Crystal record: Zn3NF3 (Pm-3m)

Zn3NF3 was modelled from Ca3NF3 (Pm-3m; itself a constructed crystal) by replacing Ca by Zn.

The geometry is from r2SCAN (VASP, 520 eV cutoff) under symmetry constraints. Single-point runs followed with the hybrid HSE06 (Quantum ESPRESSO).

Computing times, on virtual CPUs of a shared Intel Xeon server
Method | k-points | One run
r2SCAN (VASP) | 5×5×5 | not given
r2SCAN+D3(BJ) (VASP) | 5×5×5 | not given
TASK (VASP) | 5×5×5 | not given
HSE06 (Quantum ESPRESSO) | 3×3×3 | 4 min on 8 CPUs
TPSSh (VASP) | 3×3×3 | not given
One run is the wall time to compute the 7-atom cell from scratch, at fixed geometry with those k-points, plus any analysis of its bands, orbitals and charges, which differs between methods.

The HSE06 k-mesh misses a band edge, which was reached by a step of 0.55 eV along the r2SCAN bands. For the thermal conductivity, force constants were fitted to randomly displaced supercells, with k-meshes of their own, for the phonons' Boltzmann equation with three-phonon, four-phonon and isotope scattering. The crystal is perfect, ordered and at its 0 K volume, and conduction and scattering by electrons are left out. With r2SCAN or PBEsol, half of about 90 measured crystals came within a fifth and nine in ten within a factor of 2, not counting the softest and most anharmonic, for which no value is given. Heat that tunnels between modes is added, by Wigner's formula. Where no program gave Born charges under r2SCAN, PBEsol's were used, which in eleven tests changed a value by up to 4%. Where vibrations are sensitive to thermal motion, as here, PBEsol has typically come out a sixth too low. A learned potential lacks long-range dipole forces, and is typically 10 to 25% from DFT.

Property | r2SCAN | HSE06
Band gap (eV) | 1.79 | 2.79
Formation energy (eV/atom) | −1.668 | n/a
Volume per atom (Å³) | 10.96 | n/a
Mean lattice thermal conductivity at 300 K (W/(m K)) | 6.23 | n/a

In r2SCAN the gap is indirect; the valence edge is mainly N p and F p; the conduction edge is mainly Zn s and N s.

At 0 K, PBEsol in the program VASP finds no imaginary vibration at the zone centre.

The crystal is cubic, Pm-3m (No. 221), with a = 4.249 Å. Its sites are N 1b (1/2, 1/2, 1/2); F 3d (0, 0, 1/2); Zn 3c (0, 1/2, 1/2).